Relaxed structures from a DFT study of a free-standing (0001) film of 6 cation layers cut from wurtzite (P63mc) GaN; 2×2 cell, with 3 × (NH2⁻ added on the positive face and H⁺ added on the negative face) per 35 Å² cell

They can include metastable forms, forms that only their symmetry keeps from distorting, and reference structures, such as a clean host or a free molecule. Many lattices were held, and may come from another functional. Learned potentials proposed many of the starting structures, and made any amorphous part.

A film (24 Ga, 9 H and 27 N atoms), relaxed in r2SCAN+rVV10:
60
Lattice="6.3693 0 0 3.1847 5.516 0 0 0 30.9" pbc="T T F"
H 3.165 1.839 6.994
H 6.381 1.838 6.995
H 4.772 4.624 6.995
N 3.183 1.848 8.015
N 6.363 1.848 8.015
N 4.773 4.603 8.015
N 7.958 4.604 7.953
Ga 1.589 0.928 8.643
Ga 4.773 0.85 8.598
Ga 3.115 3.723 8.599
Ga 6.431 3.723 8.598
N 1.59 0.929 10.562
N 4.774 0.936 10.556
N 3.189 3.682 10.556
N 6.359 3.682 10.555
Ga 3.191 1.853 11.215
Ga 6.358 1.852 11.212
Ga 4.774 4.596 11.213
Ga 7.958 4.605 11.191
N 7.958 4.606 13.142
N 6.37 1.847 13.156
N 3.184 1.85 13.16
N 4.775 4.61 13.156
Ga 1.592 0.931 13.809
Ga 4.778 0.923 13.797
Ga 3.179 3.694 13.798
Ga 6.369 3.689 13.795
N 4.784 0.923 15.742
N 3.178 3.704 15.742
N 6.366 3.689 15.739
N 1.598 0.937 15.757
Ga 3.205 1.865 16.375
Ga 6.366 1.856 16.392
Ga 4.779 4.606 16.392
Ga 7.948 4.604 16.408
N 3.233 1.885 18.306
N 6.368 1.855 18.34
N 4.776 4.614 18.339
N 7.924 4.594 18.364
Ga 1.639 0.964 18.898
Ga 4.783 0.92 18.994
Ga 3.173 3.711 18.993
Ga 6.33 3.673 19.05
N 1.726 1.013 20.785
N 4.804 0.885 20.946
N 3.151 3.749 20.942
N 6.262 3.632 21.069
Ga 6.448 1.701 21.559
Ga 3.275 1.912 21.564
Ga 4.682 4.759 21.565
Ga 7.888 4.575 21.651
N 0.696 0.421 23.071
N 3.305 1.932 23.47
H 1.465 0.856 23.595
N 7.792 4.521 23.566
H 6.362 0.004 23.691
H 4.145 1.531 23.874
H 3.207 2.861 23.869
H 7.644 3.573 23.905
H 6.991 5.051 23.906

A film (24 Ga, 9 H and 27 N atoms), relaxed in r2SCAN+rVV10:
60
Lattice="6.3693 0 0 3.1847 5.516 0 0 0 30.9" pbc="T T F"
H 3.173 1.831 6.994
H 6.387 1.83 6.994
H 4.779 4.614 6.994
N 3.19 1.841 8.014
N 6.37 1.84 8.014
N 4.78 4.594 8.014
N 7.964 4.597 7.954
Ga 4.78 0.843 8.598
Ga 1.595 0.92 8.641
Ga 3.121 3.716 8.598
Ga 6.438 3.716 8.598
N 1.596 0.92 10.56
N 4.78 0.928 10.556
N 3.194 3.674 10.556
N 6.364 3.674 10.555
Ga 3.196 1.844 11.214
Ga 6.364 1.843 11.212
Ga 4.779 4.588 11.212
Ga 7.964 4.597 11.19
N 7.962 4.596 13.141
N 3.188 1.84 13.159
N 6.374 1.837 13.155
N 4.779 4.601 13.155
Ga 1.596 0.921 13.808
Ga 4.782 0.913 13.796
Ga 3.183 3.684 13.796
Ga 6.373 3.679 13.794
N 4.786 0.909 15.741
N 3.18 3.689 15.741
N 6.367 3.676 15.739
N 1.6 0.923 15.756
Ga 6.367 1.842 16.392
Ga 3.206 1.85 16.375
Ga 4.78 4.592 16.392
Ga 7.95 4.59 16.407
N 6.369 1.837 18.339
N 3.234 1.867 18.306
N 4.776 4.596 18.339
N 7.925 4.575 18.363
Ga 1.639 0.946 18.898
Ga 4.784 0.902 18.994
Ga 3.173 3.692 18.994
Ga 6.331 3.655 19.049
N 1.725 0.995 20.786
N 4.804 0.865 20.945
N 3.151 3.728 20.945
N 6.261 3.614 21.068
Ga 6.447 1.682 21.562
Ga 3.275 1.891 21.565
Ga 4.681 4.741 21.562
Ga 7.888 4.554 21.651
N 0.696 0.401 23.072
N 3.308 1.91 23.472
H 1.461 0.842 23.596
N 7.793 4.5 23.567
H 9.541 5.507 23.691
H 4.112 1.438 23.874
H 3.286 2.842 23.873
H 7.739 3.542 23.906
H 6.944 4.947 23.906

A film (24 Ga, 9 H and 27 N atoms), relaxed in r2SCAN+rVV10:
60
Lattice="6.3693 0 0 3.1847 5.516 0 0 0 31.1" pbc="T T F"
H 3.174 1.832 7
H 6.389 1.832 7
H 4.781 4.617 7.001
N 3.191 1.842 8.02
N 6.371 1.842 8.02
N 4.781 4.596 8.021
N 7.966 4.599 7.957
Ga 4.781 0.844 8.604
Ga 1.597 0.922 8.648
Ga 3.122 3.718 8.604
Ga 6.44 3.718 8.604
N 1.597 0.922 10.567
N 4.781 0.928 10.562
N 3.195 3.676 10.562
N 6.368 3.676 10.562
Ga 3.198 1.846 11.219
Ga 6.364 1.846 11.218
Ga 4.781 4.589 11.216
Ga 7.966 4.598 11.204
N 3.19 1.84 13.162
N 6.373 1.84 13.162
N 4.782 4.602 13.158
N 7.967 4.597 13.158
Ga 1.597 0.922 13.805
Ga 4.781 0.918 13.811
Ga 3.193 3.68 13.805
Ga 6.371 3.68 13.805
N 1.596 0.927 15.748
N 6.364 3.679 15.75
N 4.782 0.916 15.76
N 3.202 3.678 15.751
Ga 3.185 1.841 16.401
Ga 6.377 1.842 16.401
Ga 4.783 4.614 16.412
Ga 7.968 4.58 16.382
N 3.188 1.841 18.349
N 6.372 1.843 18.349
N 7.971 4.55 18.315
N 4.787 4.642 18.367
Ga 4.781 0.873 18.918
Ga 3.213 3.683 18.997
Ga 6.362 3.685 18.997
Ga 1.594 0.964 19.055
N 4.775 0.788 20.811
N 3.263 3.689 20.936
N 6.331 3.691 20.945
N 1.585 1.046 21.08
Ga 3.335 1.868 21.576
Ga 6.204 1.873 21.563
Ga 7.982 4.502 21.578
Ga 4.8 4.684 21.646
N 4.743 1.96 23.088
N 8.133 4.125 23.422
H 4.774 1.062 23.575
N 4.782 4.855 23.551
H 1.575 0.313 23.842
H 4.657 2.699 23.783
H 2.703 4.29 23.786
H 5.581 4.443 24.02
H 7.463 4.465 24.1
